Relaxed structures from a DFT study of interstitial F in amorphous InGaZnO4 of low density (5.53 g/cm³)

They can include metastable forms and reference structures, such as a clean host or a free molecule. Learned potentials proposed many of the starting structures, and made any amorphous part.

A periodic cell (FGa24In24O96Zn24, charge -1), relaxed in r2SCAN:
169
Lattice="13.0894 0 0 0 13.0894 0 0 0 13.0894" pbc="T T T"
Ga 9.481 2.534 0.048
In 1.375 7.412 0.016
In 1.132 0.311 0.111
O 7.689 2.358 0.089
Zn 3.476 4.28 0.141
O 8.009 9.608 0.126
Ga 4.035 0.894 0.193
O 9.759 4.38 0.262
O 9.745 6.975 0.25
In 9.778 10.818 0.327
O 11.646 12.018 0.327
In 13.034 10.317 0.519
O 4.63 2.559 0.777
O 1.729 3.495 0.828
Zn 11.47 7.618 0.794
O 4.274 10.481 0.797
O 5.316 7.995 0.907
O 12.914 6.189 0.964
Zn 5.782 11.719 1.053
Ga 6.431 2.191 1.315
O 1.533 8.936 1.322
Zn 2.609 11.063 1.419
O 2.933 0.102 1.477
O 10.385 1.863 1.497
Zn 7.2 8.631 1.504
O 11.264 9.479 1.516
O 0.102 1.086 1.726
O 4.129 5.292 1.878
In 9.26 5.727 1.949
Ga 5.537 6.471 1.949
O 9.295 12.053 1.95
O 6.081 0.451 1.992
O 7.378 6.671 2.033
O 0.837 11.447 2.075
In 11.223 0.022 2.181
Ga 0.974 2.612 2.248
Zn 4.683 9.317 2.38
O 6.553 10.452 2.36
O 6.164 3.237 2.847
Zn 4.126 3.438 2.765
O 12.634 3.683 2.795
Ga 10.927 2.892 2.926
In 12.818 5.745 2.993
O 10.921 6.857 2.968
Ga 8.061 11.307 3.056
Zn 1.654 8.653 3.226
Zn 2.702 0.442 3.414
O 2.388 2.389 3.444
O 9.758 4.227 3.37
O 3.132 9.91 3.359
O 4.878 7.428 3.527
O 1.474 6.744 3.587
In 11.118 9.702 3.567
Zn 3.289 6.103 3.705
O 9.011 9.874 3.674
Ga 5.872 0.263 3.775
Ga 0.387 11.43 3.812
O 11.671 11.715 3.755
O 11.194 1.365 3.941
O 7.407 12.477 4.325
O 4.274 12.729 4.313
O 0.287 9.615 4.423
Ga 6.597 3.214 4.612
O 3.837 4.337 4.552
O 1.663 12.335 4.716
Ga 10.875 6.795 4.874
O 7.536 7.732 4.972
Ga 5.763 8.13 5
O 5.811 1.597 5.149
O 8.228 2.46 5.078
O 12.387 5.768 5.116
In 3.586 10.903 5.098
O 10.63 8.577 5.305
Ga 8.774 9.027 5.281
Zn 2.492 3.204 5.446
O 5.415 9.878 5.394
O 6.442 4.799 5.486
In 9.412 4.02 5.605
O 9.445 6.029 5.62
Zn 1.123 6.282 5.745
Ga 11.325 1.246 5.759
O 3.045 6.473 5.821
In 8.003 0.579 5.928
Ga 4.626 5.301 6.028
O 11.104 3.068 6.139
Ga 0.742 9.582 6.29
O 2.692 1.591 6.406
O 9.935 0.274 6.495
O 5.436 7.039 6.527
O 2.6 9.586 6.473
In 4.547 0.771 6.626
In 7.538 6.272 6.604
O 1.316 4.381 6.711
O 8.282 10.014 6.689
O 12.815 1.079 6.777
O 0.413 7.863 6.824
In 1.417 12.984 6.753
Zn 3.592 7.925 6.888
Zn 6.492 10.642 6.881
O 0.006 11.112 7.01
O 3.46 12.072 6.956
O 6.508 12.691 7.103
In 12.457 4.075 7.244
O 4.296 4.228 7.431
O 8.612 4.502 7.634
O 11.611 5.849 8.018
O 8.421 7.324 8.139
Ga 12.329 7.531 8.15
Zn 2.55 4.437 8.288
Zn 8.99 9.187 8.306
O 5.434 9.877 8.335
Zn 9.636 0.211 8.44
O 11.114 8.904 8.543
In 3.507 10.649 8.485
In 11.608 11.09 8.506
O 8.123 1.42 8.639
O 5.05 1.369 8.671
Ga 6.606 0.387 8.842
Zn 12.817 1.224 8.842
F 3.451 8.272 8.774
O 9.487 11.254 8.763
O 1.4 0.192 8.915
In 9.701 5.906 8.89
O 12.227 3.032 9.073
Zn 8.128 3.334 9.141
Zn 4.948 3.396 9.058
O 11.329 0.058 9.28
O 1.728 10.182 9.361
O 2.337 5.954 9.533
O 3.087 3.152 9.665
O 0.077 7.485 9.836
Ga 5.867 8.83 9.807
In 3.039 1.154 9.909
O 6.516 4.112 9.855
Zn 1.813 8.381 9.952
O 3.676 12.185 10.043
O 7.704 9.161 10.077
O 6.69 12.197 10.123
O 5.34 7.094 10.259
O 9.676 4.292 10.35
Zn 0.676 5.601 10.467
O 12.285 10.827 10.473
In 1.114 11.763 10.542
Ga 11.322 3.368 10.642
In 8.468 11.095 10.574
O 10.201 6.952 10.71
In 11.629 8.749 10.73
Ga 6.219 5.556 10.947
Ga 3.49 6.318 10.969
Ga 5.129 11.772 11.086
O 5.176 9.934 11.153
O 0.13 0.461 11.357
O 12.448 4.596 11.428
In 11.225 13.014 11.466
O 2.885 8.024 11.625
O 9.991 9.702 11.553
O 10.595 2.026 11.692
O 7.765 6.163 11.7
In 8.568 8.144 11.808
O 4.634 5.168 11.874
Ga 9.574 5.547 11.925
O 9.303 12.357 11.928
O 2.764 1.11 11.993
O 1.962 5.632 12.203
O 12.716 8.502 12.486
Zn 4.298 9.014 12.607
O 1.492 11.363 12.573
O 5.312 12.804 12.588
Zn 0.405 4.528 13.032

A periodic cell (FGa24In24O96Zn24, charge -1), relaxed in HSE06:
169
Lattice="13.0894 0 0 0 13.0894 0 0 0 13.0894" pbc="T T T"
In 1.356 7.439 0.013
In 1.129 0.306 0.105
O 7.688 2.337 0.118
Ga 9.47 2.533 0.058
O 8.049 9.576 0.134
Ga 4.022 0.893 0.183
Zn 3.497 4.283 0.151
O 9.744 6.958 0.236
O 9.727 4.377 0.252
In 9.776 10.818 0.317
O 11.631 12.014 0.327
In 13.017 10.32 0.535
O 4.63 2.547 0.766
O 1.742 3.502 0.825
Zn 11.453 7.617 0.819
O 4.261 10.482 0.805
O 5.317 8 0.923
O 12.925 6.206 0.971
Zn 5.756 11.728 1.06
Ga 6.415 2.177 1.323
O 1.516 8.948 1.321
Zn 2.589 11.061 1.406
O 2.924 0.1 1.466
O 10.398 1.862 1.49
Zn 7.197 8.625 1.497
O 11.26 9.484 1.54
O 0.106 1.095 1.703
O 4.148 5.287 1.886
In 9.249 5.702 1.934
O 9.305 12.045 1.941
O 6.069 0.444 2.002
Ga 5.54 6.476 1.958
O 7.38 6.65 2.026
O 0.823 11.448 2.081
In 11.224 0.026 2.172
Ga 0.982 2.614 2.233
O 6.56 10.453 2.348
Zn 4.673 9.322 2.382
Zn 4.122 3.444 2.784
O 12.642 3.691 2.77
Ga 10.942 2.894 2.914
O 6.147 3.201 2.868
O 10.904 6.804 2.929
In 12.828 5.746 2.986
Ga 8.054 11.322 3.04
Zn 1.636 8.664 3.227
Zn 2.699 0.438 3.412
O 2.381 2.386 3.44
O 9.747 4.2 3.356
O 3.127 9.905 3.373
O 4.886 7.426 3.532
O 1.476 6.747 3.575
In 11.097 9.752 3.574
Zn 3.29 6.112 3.716
O 9.006 9.916 3.7
Ga 5.86 0.263 3.782
Ga 0.388 11.436 3.818
O 11.677 11.738 3.753
O 11.211 1.373 3.933
O 7.409 12.494 4.308
O 4.269 12.709 4.296
O 0.275 9.632 4.432
Ga 6.583 3.205 4.63
O 3.821 4.344 4.566
O 1.654 12.339 4.729
Ga 10.854 6.782 4.826
O 7.536 7.731 4.969
Ga 5.766 8.123 5.006
O 8.209 2.464 5.114
O 12.383 5.795 5.083
In 3.587 10.9 5.101
O 5.795 1.585 5.156
O 10.615 8.561 5.252
Ga 8.768 9.025 5.275
O 5.403 9.864 5.408
Zn 2.483 3.203 5.462
O 6.429 4.788 5.499
In 9.428 4.001 5.599
O 9.438 6.004 5.585
Ga 11.34 1.253 5.749
Zn 1.111 6.286 5.75
O 3.039 6.479 5.827
In 8.012 0.568 5.91
Ga 4.616 5.307 6.037
O 11.132 3.078 6.125
Ga 0.74 9.589 6.292
O 2.7 1.581 6.405
O 9.937 0.301 6.482
O 5.44 7.032 6.519
O 2.593 9.602 6.473
In 4.552 0.773 6.641
In 7.548 6.256 6.582
O 1.294 4.38 6.731
O 8.276 9.979 6.698
O 12.813 1.057 6.781
O 0.407 7.874 6.831
In 1.425 12.988 6.758
Zn 3.586 7.936 6.885
Zn 6.493 10.633 6.888
O 3.469 12.078 6.949
O 0.002 11.102 7.034
O 6.538 12.692 7.098
In 12.451 4.064 7.278
O 4.288 4.237 7.435
O 8.639 4.495 7.625
O 11.619 5.845 8.029
O 8.422 7.288 8.123
Ga 12.332 7.528 8.156
Zn 2.554 4.435 8.303
Zn 8.993 9.15 8.303
Zn 9.655 0.215 8.425
O 5.429 9.886 8.354
O 11.107 8.885 8.543
In 3.525 10.685 8.493
In 11.599 11.072 8.508
O 5.085 1.372 8.648
O 8.144 1.421 8.662
O 9.498 11.254 8.741
Ga 6.632 0.39 8.833
Zn 12.806 1.201 8.842
F 3.438 8.269 8.768
O 1.405 0.182 8.926
In 9.708 5.897 8.884
Zn 4.954 3.386 9.047
O 12.209 3.013 9.08
Zn 8.126 3.341 9.134
O 11.328 0.036 9.302
O 1.784 10.217 9.403
O 2.343 5.939 9.554
O 3.099 3.118 9.656
O 6.514 4.13 9.848
O 0.086 7.502 9.837
Ga 5.874 8.845 9.821
In 3.038 1.14 9.915
Zn 1.821 8.409 9.961
O 3.75 12.221 10.012
O 7.716 9.161 10.073
O 6.732 12.207 10.121
O 5.34 7.116 10.274
O 9.686 4.303 10.351
O 12.297 10.78 10.44
Zn 0.677 5.624 10.489
In 8.498 11.088 10.545
In 1.07 11.761 10.548
Ga 11.322 3.374 10.652
O 10.198 6.951 10.698
In 11.626 8.736 10.733
Ga 6.212 5.57 10.938
Ga 3.482 6.333 10.983
Ga 5.172 11.791 11.077
O 5.21 9.955 11.169
O 0.107 0.442 11.367
O 12.465 4.579 11.43
O 9.996 9.702 11.54
In 11.203 13.045 11.482
O 2.884 8.036 11.637
O 10.584 2.036 11.698
O 7.761 6.178 11.684
In 8.586 8.142 11.799
O 4.63 5.182 11.87
Ga 9.557 5.549 11.917
O 9.309 12.337 11.915
O 2.748 1.091 11.987
O 1.951 5.67 12.215
O 12.696 8.514 12.497
Zn 4.311 9.026 12.605
O 1.458 11.366 12.574
O 5.307 12.811 12.585
Zn 0.416 4.549 13.043
